Relaxed point defects in GaAsGe2 (Pmn21)

Each is one defect in a periodic cell, named by the atoms that it adds and removes. Nearby atoms may have rearranged, and its site needn't be the most stable one. Unless it was free, the lattice is the bulk crystal's, which may come from another functional.

One Ga vacancy (As12Ga11Ge24, charge +1), loosely relaxed in r2SCAN:
47
Lattice="0 8.0372 -5.6809 0 8.0372 5.6809 12.0288 0 0" pbc="T T T"
As 2.003 7.078 -4.198
As 6.016 7.063 -4.196
As 10.027 7.123 -4.197
Ge 2.102 5.01 -2.897
Ge 6.024 4.985 -2.879
Ge 9.967 5.093 -2.84
Ga 5.993 9.102 -2.798
Ga 10.032 9.132 -2.752
Ga 1.968 9.047 -2.699
Ge 0.047 4.876 -1.538
Ge 0.023 13.118 -1.492
Ge 8.043 13.128 -1.483
Ge 4.045 5.054 -1.417
Ge 7.988 5.097 -1.415
As 7.992 9.073 -1.357
Ge 4.028 13.095 -1.449
As 4.001 9.01 -1.323
As 11.957 8.995 -1.27
Ge 3.982 2.99 -0.059
Ge 12.026 11.102 -0.061
Ge 0.015 2.964 0.028
Ge 8.012 3.052 -0.047
Ge 4.026 11.094 -0.023
Ge 8.055 11.14 -0.027
Ga 0 15.035 0.044
Ga 4.013 15.04 0.035
Ga 8.026 15.047 0.035
Ga 3.977 6.975 0.091
Ga 8.029 7.049 0.053
As 1.817 6.928 1.261
As 10.118 7.099 1.323
Ge 2.011 2.975 1.443
Ge 5.997 2.982 1.361
Ge 10.002 3.03 1.388
Ge 1.982 10.998 1.384
Ge 6.031 11.037 1.38
Ge 10.07 11.073 1.44
As 6.013 7.058 1.474
Ge 10.077 5.08 2.73
Ge 2.05 5.039 2.773
Ge 6.027 4.992 2.785
Ga 1.971 8.93 2.75
Ga 10.039 9.04 2.833
Ga 6.027 9.074 2.872
As 3.983 8.987 4.245
As 0.015 8.999 4.275
As 8.03 9.028 4.293

One Ga vacancy (As12Ga11Ge24, charge +3), relaxed in r2SCAN:
47
Lattice="0 8.0372 -5.6809 0 8.0372 5.6809 12.0288 0 0" pbc="T T T"
As 1.996 7.093 -4.209
As 5.999 7.06 -4.186
As 10.016 7.081 -4.202
Ge 2.089 5.043 -2.898
Ge 6.008 4.994 -2.86
Ge 9.919 5.018 -2.907
Ga 2.029 9.079 -2.76
Ga 5.998 9.089 -2.795
Ga 9.99 9.058 -2.747
Ge 12.012 4.743 -1.681
Ge -0.001 13.109 -1.457
Ge 4.038 13.136 -1.464
Ge 8.035 13.121 -1.471
Ge 4.023 5.068 -1.409
Ge 8.002 5.061 -1.405
As 0.005 9.074 -1.379
As 4.011 9.048 -1.337
As 7.99 9.046 -1.347
Ge 8.009 3.001 -0.054
Ge 4.021 3.03 -0.04
Ge 12.021 2.965 0.041
Ge 4.006 11.125 -0.049
Ge 8.03 11.123 -0.043
Ge 12.023 11.086 -0.038
Ga 4 15.066 0.039
Ga 3.968 7.021 0.058
Ga 8.068 7.017 0.054
Ga 8.001 15.034 0.053
Ga 12.016 15.032 0.058
As 10.244 7.019 1.304
Ge 2.021 3.022 1.407
Ge 6.022 2.984 1.383
Ge 10.01 3.01 1.416
As 1.903 7.075 1.43
Ge 2.001 11.02 1.396
Ge 10.03 10.994 1.404
Ge 6.019 11.05 1.38
As 6.03 7.07 1.467
Ge 10.041 5.056 2.75
Ge 1.97 5.049 2.772
Ge 6.028 5.017 2.775
Ga 10.047 8.967 2.807
Ga 1.979 9.053 2.877
Ga 6.029 9.084 2.869
As 4.014 9.028 4.285
As 8.042 8.992 4.283
As 12.013 9.003 4.309

One Ga vacancy (As12Ga11Ge24, charge -1), loosely relaxed in r2SCAN:
47
Lattice="0 8.0372 -5.6809 0 8.0372 5.6809 12.0288 0 0" pbc="T T T"
As 2.002 7.095 -4.185
As 6.024 7.076 -4.209
As 10.042 7.107 -4.193
Ge 2.033 5.027 -2.854
Ge 6.024 4.998 -2.885
Ge 10.004 5.062 -2.838
Ga 6.027 9.103 -2.77
Ga 1.908 9.118 -2.726
Ga 10.122 9.122 -2.731
Ge 3.991 13.097 -1.465
Ge 8.03 13.094 -1.462
Ge 12.024 13.131 -1.498
Ge 0.029 5.04 -1.385
Ge 4.046 5.08 -1.449
Ge 8.002 5.096 -1.429
As 3.999 9.027 -1.36
As 8.058 9.035 -1.34
As 0.012 8.914 -1.195
Ge 3.986 3.032 -0.075
Ge 8.031 3.044 -0.059
Ge 12.023 11.108 -0.12
Ge 12.026 3.007 0.009
Ge 3.991 11.099 -0.021
Ge 8.034 11.115 -0.008
Ga 0.015 15.047 0.028
Ga 3.997 15.038 0.038
Ga 8.033 15.043 0.029
Ga 3.982 7.006 0.075
Ga 8.065 7.019 0.109
As 1.854 6.95 1.249
As 10.203 6.98 1.279
Ge 2.023 2.973 1.407
Ge 6.012 2.972 1.362
Ge 10.005 2.995 1.416
Ge 1.951 11.031 1.385
Ge 6.016 11.033 1.385
Ge 10.089 11.047 1.412
As 6.014 7.049 1.467
Ga 1.945 8.963 2.741
Ge 2 5.034 2.751
Ge 6.004 4.986 2.802
Ge 10.008 5.057 2.765
Ga 10.035 8.967 2.759
Ga 6.001 9.071 2.872
As 3.965 8.995 4.256
As 8.035 9.016 4.272
As 12.015 9.019 4.271

One Ga vacancy (As12Ga11Ge24, charge -3), loosely relaxed in r2SCAN:
47
Lattice="0 8.0372 -5.6809 0 8.0372 5.6809 12.0288 0 0" pbc="T T T"
As 2.013 7.043 -4.226
As 6.018 7.047 -4.212
As 10.026 7.051 -4.228
Ge 6.015 4.983 -2.852
Ge 1.903 4.994 -2.832
Ge 10.127 5 -2.834
Ga 1.894 9.07 -2.781
Ga 6.011 9.079 -2.782
Ga 10.125 9.078 -2.783
Ge 3.976 5.069 -1.469
Ge 8.054 5.07 -1.469
Ge 0.003 13.07 -1.468
Ge 3.998 13.081 -1.465
Ge 8.034 13.089 -1.471
As 3.979 9.013 -1.376
As 8.044 9.02 -1.379
Ge 0.003 5.47 -1.228
As 12.02 8.766 -1.242
Ge 0.004 3.179 -0.106
Ge 12.026 11 -0.116
Ge 3.984 3.056 -0.029
Ge 8.047 3.056 -0.031
Ge 3.985 11.084 -0.022
Ge 8.041 11.091 -0.027
Ga 0.005 15.044 0.005
Ga 4.01 15.034 0.021
Ga 8.027 15.036 0.022
Ga 3.928 6.992 0.095
Ga 8.109 6.996 0.091
As 1.801 7.012 1.319
As 10.24 7.022 1.316
Ge 1.965 2.989 1.396
Ge 6.016 2.98 1.375
Ge 10.067 2.993 1.393
As 6.021 7.05 1.442
Ge 1.96 11.023 1.392
Ge 6.014 11.025 1.38
Ge 10.06 11.027 1.39
Ge 2.006 5.049 2.769
Ge 6.014 4.996 2.804
Ge 10.03 5.055 2.764
Ga 1.988 8.978 2.793
Ga 10.042 8.983 2.793
Ga 6.016 9.066 2.876
As 3.99 9.024 4.289
As 8.038 9.025 4.289
As 0 9.059 4.296

One Ga vacancy (As12Ga11Ge24, charge -2, atomic moments summing to 0.6 μB), loosely relaxed in r2SCAN:
47
Lattice="0 8.0372 -5.6809 0 8.0372 5.6809 12.0288 0 0" pbc="T T T"
As 2.005 7.077 -4.208
As 6.021 7.066 -4.219
As 10.034 7.086 -4.21
Ge 2.01 5.003 -2.874
Ge 6.023 5.001 -2.87
Ge 10.027 5.025 -2.862
Ga 1.912 9.108 -2.756
Ga 6.018 9.09 -2.777
Ga 10.119 9.12 -2.763
Ge -0.001 13.091 -1.481
Ge 3.991 13.082 -1.452
Ge 8.039 13.086 -1.456
Ge 4.021 5.08 -1.449
Ge 8.019 5.097 -1.437
Ge 0.014 5.153 -1.403
As 3.991 9.008 -1.362
As 8.046 9.024 -1.363
As 12.025 8.861 -1.259
Ge 12.024 11.045 -0.123
Ge 3.991 3.048 -0.045
Ge 0.001 3.078 -0.031
Ge 8.036 3.06 -0.042
Ge 4.001 11.081 -0.018
Ge 8.026 11.094 -0.014
Ga 0.008 15.039 0.009
Ga 4.001 15.043 0.027
Ga 8.035 15.046 0.025
Ga 3.945 6.997 0.11
Ga 8.095 7.017 0.119
As 1.818 6.979 1.294
As 10.212 7.014 1.319
Ge 2.003 2.995 1.407
Ge 6.015 2.992 1.377
Ge 10.023 3.011 1.405
As 6.016 7.049 1.45
Ge 1.96 11.01 1.377
Ge 6.014 11.02 1.399
Ge 10.066 11.025 1.391
Ge 6.013 5.002 2.82
Ge 2.014 5.056 2.77
Ge 10.018 5.071 2.771
Ga 1.973 8.96 2.767
Ga 10.034 8.977 2.787
Ga 6.009 9.061 2.884
As 3.975 9.02 4.275
As 8.039 9.031 4.285
As 12.024 9.039 4.285

One Ge vacancy (As12Ga12Ge23, charge +2), loosely relaxed in r2SCAN:
47
Lattice="0 8.0372 -5.6809 0 8.0372 5.6809 12.0288 0 0" pbc="T T T"
As 2.075 7.019 -4.216
As 9.955 7.022 -4.203
As 6.019 7.052 -4.239
Ge 2.001 4.963 -2.881
Ge 6.017 4.991 -2.895
Ge 10.034 4.956 -2.879
Ga 6.003 9.04 -2.789
Ga 2.02 9.065 -2.816
Ga 10.011 9.06 -2.785
Ge 8.021 5.041 -1.469
Ge 0.003 5.069 -1.477
Ge 4.013 5.06 -1.474
As 0.008 9.014 -1.395
As 3.998 8.993 -1.35
As 8.009 9.006 -1.357
Ge 4.008 13.069 -1.429
Ge 8.006 13.078 -1.434
Ge 0.016 3.074 -0.052
Ge 0.042 11.116 -0.15
Ge 4.025 3.077 -0.032
Ge 8.014 3.062 -0.026
Ga 0.019 6.992 0.044
Ga 7.998 6.962 0.037
Ge 4.052 11.069 -0.038
Ge 8.004 11.074 -0.038
Ga 4.037 15.052 -0.023
Ga 7.997 15.062 -0.016
Ga 3.994 6.959 0.058
Ga 0.001 15.436 0.303
Ge 2.029 11.05 1.325
Ge 10.049 11.061 1.296
Ge 10.054 2.932 1.367
Ge 1.999 2.97 1.382
Ge 6.014 2.961 1.395
Ge 6.028 11.012 1.398
As 1.974 6.971 1.533
As 6.009 7.047 1.476
As 10.064 7.014 1.486
Ge 9.99 4.932 2.777
Ge 5.996 4.979 2.763
Ga 2.015 9.054 2.816
Ga 10.027 9.069 2.817
Ge 1.914 4.898 2.902
Ga 6.01 9.081 2.885
As 0.009 9.083 4.229
As 3.997 9.06 4.291
As 8.042 9.056 4.282

One Ge vacancy (As12Ga12Ge23, charge +4), relaxed in r2SCAN:
47
Lattice="0 8.0372 -5.6809 0 8.0372 5.6809 12.0288 0 0" pbc="T T T"
As 2.072 7.031 -4.198
As 9.96 7.027 -4.195
As 6.018 7.053 -4.214
Ge 2.015 4.98 -2.859
Ge 6.018 4.991 -2.894
Ge 10.02 4.977 -2.856
Ga 2.04 9.068 -2.771
Ga 6.009 9.06 -2.816
Ga 9.983 9.066 -2.77
Ge 0.005 5.035 -1.498
Ge 4.027 5.055 -1.475
Ge 8.01 5.053 -1.47
As 4.024 9.015 -1.376
As 7.993 9.018 -1.377
As 12.026 8.968 -1.392
Ge 4.064 13.103 -1.394
Ge 7.977 13.109 -1.391
Ge 4.049 3.064 -0.055
Ge 7.986 3.063 -0.05
Ge 12.026 3.079 -0.053
Ge 4.049 11.054 -0.06
Ge 7.975 11.058 -0.062
Ga 0.002 6.918 0.02
Ga 4.048 6.984 0.008
Ga 7.975 6.984 0.005
Ga 4.043 15.083 0.022
Ga 7.988 15.094 0.021
Ge 12.024 10.718 0.24
Ga 0 15.465 0.347
Ge 1.996 2.919 1.347
Ge 10.033 2.922 1.354
Ge 6.015 2.983 1.394
Ge 2.082 11.047 1.382
Ge 6.012 11.029 1.39
Ge 9.936 11.049 1.381
As 2 7.069 1.453
As 6.017 7.068 1.468
As 10.04 7.062 1.453
Ge 2.399 4.983 2.542
Ge 9.646 4.985 2.555
Ge 6.019 5.006 2.752
Ga 2.051 9.063 2.897
Ga 6.015 9.094 2.855
Ga 9.985 9.06 2.888
As 4.039 9.04 4.304
As 7.995 9.046 4.299
As 0.001 9.064 4.25

One Ge vacancy (As12Ga12Ge23, charge -2), loosely relaxed in r2SCAN:
47
Lattice="0 8.0372 -5.6809 0 8.0372 5.6809 12.0288 0 0" pbc="T T T"
As 1.899 6.966 -4.384
As 10.139 6.961 -4.38
As 6.02 7.064 -4.193
Ge 1.983 4.982 -2.931
Ge 6.013 4.976 -2.861
Ge 10.047 4.974 -2.929
Ga 1.928 8.995 -2.898
Ga 10.105 8.994 -2.899
Ga 6.019 9.074 -2.772
Ge 0.001 5.038 -1.462
Ge 3.982 5.064 -1.463
Ge 8.054 5.059 -1.462
Ge 4.027 13.094 -1.454
As 0.001 8.939 -1.362
As 3.968 9.002 -1.405
As 8.072 9.002 -1.399
Ge 8 13.086 -1.441
Ga 12.027 14.625 -0.621
Ge 12.011 11.262 -0.409
Ge 0.006 3.063 0.013
Ge 3.95 3.101 0.043
Ge 8.084 3.1 0.048
Ge 3.99 11.085 -0.039
Ge 8.027 11.077 -0.026
Ga 4.013 15.027 0.043
Ga 8.02 15.024 0.049
Ga 0.002 6.953 0.09
Ga 3.985 7.003 0.06
Ga 8.058 6.998 0.06
Ge 10.127 11.033 1.275
Ge 1.899 11.051 1.266
Ge 6.019 2.996 1.388
Ge 6.005 10.995 1.385
As 2.002 7.008 1.539
As 6.024 7.073 1.485
Ge 1.939 3.114 1.556
Ge 10.102 3.106 1.551
As 10.042 6.995 1.558
Ge 6.017 4.994 2.804
Ga 1.959 9.125 2.808
Ga 10.061 9.12 2.825
Ga 6.009 9.109 2.951
Ge 1.778 5.101 3.195
Ge 10.241 5.082 3.215
As 0.003 9.031 4.304
As 3.952 9.073 4.339
As 8.071 9.069 4.347

One Ge vacancy (As12Ga12Ge23, charge -4), loosely relaxed in r2SCAN:
47
Lattice="0 8.0372 -5.6809 0 8.0372 5.6809 12.0288 0 0" pbc="T T T"
As 1.927 7.022 -4.275
As 10.115 7.025 -4.276
As 6.021 7.05 -4.228
Ge 2.008 5.001 -2.883
Ge 6.012 4.99 -2.863
Ge 10.025 5.007 -2.883
Ga 1.959 9.052 -2.853
Ga 10.08 9.056 -2.856
Ga 6.019 9.075 -2.792
Ge 3.881 13.079 -1.53
Ge 8.149 13.084 -1.53
Ge 0.003 5.047 -1.437
Ge 4.002 5.049 -1.437
Ge 8.025 5.058 -1.443
As 3.988 9.034 -1.374
As 8.048 9.034 -1.375
As 0.003 9.113 -1.342
Ga 0.004 14.4 -0.378
Ge 0.007 11.521 -0.295
Ge 12.026 2.983 -0.057
Ge 3.966 3.052 0.014
Ge 8.058 3.057 0.005
Ga 0.004 7.052 0.004
Ge 3.972 11.122 -0.015
Ge 8.06 11.124 -0.019
Ga 3.973 14.991 0.035
Ga 8.069 14.996 0.035
Ga 3.979 7.006 0.056
Ga 8.054 7.01 0.056
Ge 1.897 11.051 1.339
Ge 10.137 11.059 1.334
Ge 6.014 3.005 1.393
Ge 6.017 11.022 1.373
Ge 1.952 3.078 1.463
Ge 10.066 3.081 1.457
As 1.982 6.997 1.491
As 6.016 7.042 1.477
As 10.052 7.01 1.487
Ga 1.926 9.08 2.826
Ga 10.099 9.09 2.827
Ge 6.015 4.989 2.873
Ga 6.009 9.084 2.9
Ge 1.541 5.022 3.076
Ge 10.477 5.029 3.062
As 3.967 9.032 4.307
As 8.055 9.031 4.298
As 12.025 8.871 4.352

One Ge vacancy (As12Ga12Ge23, charge +1, atomic moments summing to 0.6 μB), loosely relaxed in r2SCAN:
47
Lattice="0 8.0372 -5.6809 0 8.0372 5.6809 12.0288 0 0" pbc="T T T"
As 2.076 7.007 -4.217
As 9.953 7.019 -4.207
As 6.017 7.052 -4.238
Ge 2.001 4.942 -2.884
Ge 10.036 4.946 -2.887
Ge 6.017 4.986 -2.893
Ga 6.006 9.044 -2.788
Ga 2.005 9.06 -2.816
Ga 10.028 9.07 -2.798
Ge 8.022 5.036 -1.472
Ge 0.004 5.076 -1.473
Ge 4.009 5.052 -1.47
Ge 8 13.069 -1.451
As 0.007 9.032 -1.38
As 3.995 8.989 -1.35
As 8.016 9.007 -1.364
Ge 4.021 13.051 -1.433
Ge 0.054 11.252 -0.284
Ge 0.002 3.082 -0.033
Ge 4.018 3.065 -0.029
Ge 8.021 3.057 -0.021
Ga 8.007 6.967 0.033
Ge 4.042 11.061 -0.021
Ge 8.014 11.078 -0.036
Ga 4.04 15.038 -0.029
Ga 7.993 15.049 -0.03
Ga 0.002 7.005 0.053
Ga 3.98 6.957 0.069
Ga -0.001 15.429 0.295
Ge 1.974 11.037 1.299
Ge 10.097 11.062 1.263
Ge 1.997 2.978 1.394
Ge 6.013 2.954 1.388
Ge 10.039 2.981 1.397
Ge 6.03 11.005 1.397
As 6.008 7.039 1.472
As 10.035 6.989 1.491
As 1.954 6.952 1.551
Ge 6 4.97 2.767
Ga 2.01 9.054 2.808
Ga 10.034 9.075 2.786
Ge 10.075 4.944 2.896
Ga 6.015 9.073 2.887
Ge 1.905 4.877 2.967
As 0.004 9.09 4.235
As 3.992 9.05 4.285
As 8.055 9.056 4.274

One Ge vacancy (As12Ga12Ge23, charge +3, atomic moments summing to 0.5 μB), relaxed in r2SCAN:
47
Lattice="0 8.0372 -5.6809 0 8.0372 5.6809 12.0288 0 0" pbc="T T T"
As 2.072 7.028 -4.207
As 9.954 7.024 -4.199
As 6.015 7.055 -4.222
Ge 2.012 4.977 -2.864
Ge 6.018 4.992 -2.894
Ge 10.023 4.972 -2.86
Ga 2.029 9.071 -2.79
Ga 6.006 9.059 -2.808
Ga 9.992 9.068 -2.781
Ge 0.005 5.043 -1.486
Ge 8.013 5.048 -1.466
Ge 4.023 5.057 -1.471
As 4.016 9.011 -1.372
As 7.998 9.016 -1.372
As 12.027 8.974 -1.397
Ge 4.043 13.092 -1.412
Ge 7.992 13.099 -1.416
Ge 4.052 11.063 -0.054
Ge 7.979 11.07 -0.057
Ge 0.003 3.071 -0.046
Ge 4.042 3.066 -0.048
Ge 7.999 3.063 -0.039
Ga 0.008 6.944 0.032
Ga 4.034 6.981 0.02
Ga 7.982 6.979 0.014
Ga 4.041 15.068 0.001
Ga 7.986 15.076 0.006
Ge 0.002 10.828 0.135
Ga 12.026 15.454 0.327
Ge 2.004 2.94 1.356
Ge 10.038 2.934 1.362
Ge 6.015 2.974 1.394
Ge 2.071 11.049 1.368
Ge 6.017 11.022 1.393
Ge 9.957 11.052 1.362
As 2.007 7.046 1.46
As 10.04 7.044 1.455
As 6.015 7.055 1.47
Ge 2.21 4.969 2.673
Ge 9.812 4.975 2.664
Ge 6.011 4.992 2.759
Ga 2.039 9.057 2.864
Ga 6.019 9.083 2.862
Ga 9.995 9.058 2.856
As 0 9.071 4.236
As 4.026 9.047 4.294
As 8.011 9.048 4.296

One Ge vacancy (As12Ga12Ge23, charge -1, atomic moments summing to 0.6 μB), loosely relaxed in r2SCAN:
47
Lattice="0 8.0372 -5.6809 0 8.0372 5.6809 12.0288 0 0" pbc="T T T"
As 1.852 6.926 -4.404
As 10.057 7.033 -4.29
As 5.979 7.062 -4.204
Ge 1.994 4.965 -2.93
Ge 6.012 4.983 -2.873
Ge 10.038 4.999 -2.918
Ga 1.937 8.967 -2.925
Ga 5.999 9.067 -2.777
Ga 10.098 9.073 -2.839
Ge 0.006 5.042 -1.47
Ge 3.989 5.053 -1.464
Ge 8.044 5.063 -1.46
Ge 4.025 13.057 -1.464
As 0.031 8.961 -1.359
As 3.96 8.977 -1.394
As 8.047 9.03 -1.395
Ge 7.991 13.135 -1.443
Ga 11.811 14.705 -0.491
Ge 0.108 11.215 -0.293
Ge 8.04 11.113 -0.053
Ge 0.015 3.06 0.002
Ge 3.995 3.06 -0.009
Ga 8.027 7.012 0.039
Ge 4.023 11.062 -0.043
Ga 3.974 14.989 0.03
Ge 8.085 3.12 0.06
Ga 0.024 6.958 0.086
Ga 3.987 6.976 0.074
Ga 7.988 15.054 0.065
Ge 1.984 10.995 1.332
Ge 10.119 11.084 1.261
Ge 6.022 2.99 1.393
Ge 6.033 11.004 1.378
Ge 1.997 3.025 1.461
As 6.022 7.077 1.492
As 10.024 7.072 1.499
Ge 10.125 3.151 1.563
As 1.993 6.946 1.569
Ge 6.017 4.995 2.793
Ga 1.989 9.055 2.841
Ga 10.062 9.156 2.811
Ga 6.04 9.115 2.937
Ge 1.818 4.919 3.107
Ge 10.2 5.224 3.145
As 3.992 9.02 4.325
As 12.021 9.033 4.281
As 8.087 9.086 4.356

One Ge vacancy (As12Ga12Ge23, charge -3, atomic moments summing to 0.6 μB), loosely relaxed in r2SCAN:
47
Lattice="0 8.0372 -5.6809 0 8.0372 5.6809 12.0288 0 0" pbc="T T T"
As 1.911 6.978 -4.336
As 10.117 6.992 -4.323
As 6.013 7.053 -4.208
Ge 1.997 4.985 -2.904
Ge 6.012 4.979 -2.865
Ge 10.032 4.991 -2.902
Ga 1.941 9.016 -2.884
Ga 10.094 9.027 -2.872
Ga 6.019 9.076 -2.786
Ge 8.037 5.062 -1.452
Ge 3.951 13.081 -1.505
Ge 8.073 13.09 -1.49
Ge 0.001 5.048 -1.448
Ge 3.996 5.057 -1.45
As 3.979 9.015 -1.397
As 8.059 9.021 -1.389
As 0.005 9.04 -1.346
Ga 12.004 14.481 -0.513
Ge 12.019 11.39 -0.324
Ge 0.009 3.023 -0.026
Ge 3.964 3.075 0.023
Ge 8.074 3.089 0.033
Ga 0.009 7.012 0.049
Ge 3.977 11.1 -0.035
Ge 8.045 11.103 -0.026
Ga 3.993 14.998 0.033
Ga 8.033 15.007 0.047
Ga 3.989 7.008 0.053
Ga 8.054 7.008 0.056
Ge 1.904 11.04 1.314
Ge 10.123 11.04 1.319
Ge 6.018 3 1.39
Ge 6.01 11.007 1.372
Ge 1.956 3.09 1.502
Ge 10.096 3.095 1.509
As 2.005 7.013 1.507
As 10.045 7.024 1.516
As 6.024 7.059 1.482
Ge 6.016 4.99 2.837
Ga 1.951 9.1 2.83
Ga 10.071 9.112 2.842
Ga 6.012 9.098 2.925
Ge 1.67 5.067 3.112
Ge 10.347 5.085 3.132
As -0.001 8.942 4.332
As 3.969 9.047 4.328
As 8.057 9.052 4.338

One As vacancy (As11Ga12Ge24, charge +1), loosely relaxed in r2SCAN:
47
Lattice="0 8.0372 -5.6809 0 8.0372 5.6809 12.0288 0 0" pbc="T T T"
As 1.976 7.058 -4.188
As 6.024 7.06 -4.204
As 10.066 7.124 -4.133
Ge 1.975 4.927 -2.956
Ge 6.011 4.994 -2.864
Ge 10.031 4.969 -2.94
Ga 2.205 9.142 -2.91
Ga 6.04 9.089 -2.829
Ga 9.987 9.203 -2.762
Ge 3.975 5.028 -1.504
Ge 8.044 5.033 -1.482
Ge 12.021 4.992 -1.521
Ge 12.017 13.016 -1.41
Ge 4.019 13.102 -1.439
Ge 8.024 13.116 -1.428
As 4.048 9.035 -1.332
As 8.016 9.053 -1.334
Ge 11.965 10.71 -0.436
Ge 8.002 3.045 -0.027
Ge 12.017 3.017 -0.038
Ge 4.016 3.056 -0.028
Ga 3.998 6.961 0.008
Ga 8.016 6.981 0.004
Ge 3.993 11.102 -0.01
Ge 8.012 11.113 -0.005
Ga 12.012 14.998 0.049
Ga 4.009 15.061 0.048
Ga 8.052 15.075 0.07
Ga 12.021 6.663 0.246
Ge 1.867 10.964 1.227
Ge 10.109 11.002 1.271
Ge 6.015 3.021 1.406
Ge 1.983 3.084 1.368
Ge 10.033 3.068 1.389
As 6.008 7.051 1.447
Ge 6.002 11.039 1.396
As 2.028 7.089 1.49
As 9.986 7.115 1.477
Ge 6.021 5.029 2.829
Ge 10.039 5.05 2.826
Ge 1.987 5.029 2.852
Ga 1.984 9.146 2.872
Ga 6.009 9.083 2.868
Ga 10.039 9.155 2.883
As 0 8.995 4.318
As 3.997 9.043 4.307
As 8.027 9.036 4.305

One As vacancy (As11Ga12Ge24, charge +3), relaxed in r2SCAN:
47
Lattice="0 8.0372 -5.6809 0 8.0372 5.6809 12.0288 0 0" pbc="T T T"
As 2.02 7.003 -4.248
As 10.024 7.007 -4.24
As 6.016 7.053 -4.213
Ga 2.375 9.077 -3.069
Ga 9.646 9.084 -3.072
Ge 2.035 4.993 -2.859
Ge 6.007 4.982 -2.913
Ge 9.981 4.998 -2.847
Ga 6.006 9.066 -2.811
Ge 4.047 5.04 -1.462
Ge 7.968 5.045 -1.463
Ge 12.026 5.007 -1.517
Ge 0 13.124 -1.507
Ge 4.052 13.093 -1.467
Ge 7.986 13.097 -1.463
As 4.023 9.015 -1.327
As 7.992 9.02 -1.333
Ge 4.035 3.037 -0.052
Ge 7.981 3.036 -0.059
Ge 4.032 11.11 -0.052
Ge 12.027 3.026 -0.041
Ga 4.034 6.957 0.028
Ga 7.994 6.965 0.022
Ge 8.005 11.113 -0.05
Ga 4.051 15.035 0.005
Ga 7.991 15.038 0.016
Ga 0.003 15.072 0.041
Ge 0.006 11.432 0.192
Ga 0.001 6.604 0.291
Ge 1.999 3.062 1.344
Ge 10.017 3.064 1.337
Ge 6.012 2.973 1.389
Ge 2.06 11.003 1.392
Ge 6.018 11.008 1.377
Ge 9.979 11.015 1.397
As 2.049 7.064 1.482
As 6.017 7.051 1.467
As 9.98 7.068 1.476
Ge 2.04 4.998 2.831
Ge 6.019 4.986 2.774
Ge 9.989 5.002 2.824
Ga 2.007 9.078 2.901
Ga 6.012 9.073 2.866
Ga 10.021 9.082 2.895
As 4.014 9.022 4.3
As 8.013 9.017 4.297
As 12.026 9.027 4.292

One As vacancy (As11Ga12Ge24, charge -1), loosely relaxed in r2SCAN:
47
Lattice="0 8.0372 -5.6809 0 8.0372 5.6809 12.0288 0 0" pbc="T T T"
As 2.006 7.016 -4.18
As 6.02 7.023 -4.194
As 10.108 7.232 -4.027
Ge 1.938 4.838 -3.018
Ge 10.051 5.027 -2.884
Ge 5.982 4.954 -2.817
Ga 6.005 9.071 -2.83
Ga 10.197 9.388 -2.528
Ga 1.667 8.744 -2.364
Ge 3.907 4.947 -1.459
Ge 0.035 5.03 -1.472
Ge 8.043 5.066 -1.453
Ge 3.988 13.062 -1.462
Ge 8.094 13.181 -1.469
As 4.005 8.963 -1.379
As 8.015 9.102 -1.362
Ge 11.987 13.1 -1.424
Ge 11.775 10.806 -0.464
Ga 0.352 7.242 -0.411
Ge 3.966 11.026 -0.059
Ge 0.034 3.03 -0.011
Ge 8.02 3.048 -0.024
Ga 4.051 6.945 0.019
Ga 8.09 7.051 0.017
Ge 7.998 11.157 -0.026
Ga 3.998 15.016 0.035
Ge 3.914 2.975 0.075
Ga 12.019 15.039 0.083
Ga 8.102 15.089 0.128
As 10.225 7.208 1.235
Ge 1.822 10.875 1.157
Ge 10.046 11.082 1.325
Ge 6.012 3.003 1.4
Ge 10.055 3.092 1.394
As 2.044 7.002 1.434
Ge 5.978 11.041 1.377
As 6.063 7.034 1.452
Ge 1.891 2.78 1.602
Ge 10.096 5.179 2.695
Ge 1.953 4.95 2.814
Ge 6.036 5.017 2.844
Ga 1.971 9.045 2.822
Ga 10.045 9.122 2.811
Ga 6.013 9.075 2.866
As 3.985 9.017 4.299
As 8.046 9.023 4.303
As 12.017 9.009 4.304

One As vacancy (As11Ga12Ge24, charge -3), loosely relaxed in r2SCAN:
47
Lattice="0 8.0372 -5.6809 0 8.0372 5.6809 12.0288 0 0" pbc="T T T"
As 6.014 7.024 -4.206
As 1.986 7.133 -4.125
As 10.051 7.136 -4.123
Ge 1.968 4.942 -2.953
Ge 10.069 4.946 -2.949
Ge 6.022 4.961 -2.804
Ga 6.008 9.07 -2.811
Ga 1.644 8.992 -2.264
Ga 10.387 8.996 -2.252
Ge 0.009 5.072 -1.462
Ge 3.953 13.098 -1.488
Ge 8.058 13.107 -1.479
Ge 3.947 5.013 -1.447
Ge 8.098 5.014 -1.434
As 4.016 9.026 -1.391
As 8.006 9.032 -1.386
Ge 12.019 13.125 -1.425
Ga 0.002 7.445 -0.689
Ge 12.026 10.822 -0.474
Ge 3.929 3.017 0.042
Ge 8.102 3.004 0.044
Ge 0 3.056 0.002
Ga 3.993 7.013 0.029
Ga 8.042 7.015 0.037
Ge 3.991 11.08 -0.037
Ge 8.03 11.083 -0.039
Ga 3.954 15.021 0.059
Ga 8.078 15.032 0.067
Ga 0.001 15.053 0.073
Ge 1.874 11.005 1.241
Ge 10.139 11.008 1.24
As 1.886 7.109 1.29
As 10.156 7.102 1.294
Ge 6.016 2.974 1.373
Ge 6.015 11.048 1.38
As 6.014 7.029 1.467
Ge 1.914 2.862 1.56
Ge 10.116 2.858 1.571
Ge 1.927 5.06 2.732
Ge 10.08 5.063 2.737
Ge 6.007 4.983 2.829
Ga 1.976 9.076 2.789
Ga 10.053 9.077 2.786
Ga 6.01 9.076 2.877
As 3.975 9.018 4.3
As 8.052 9.018 4.293
As 12.027 9.029 4.299
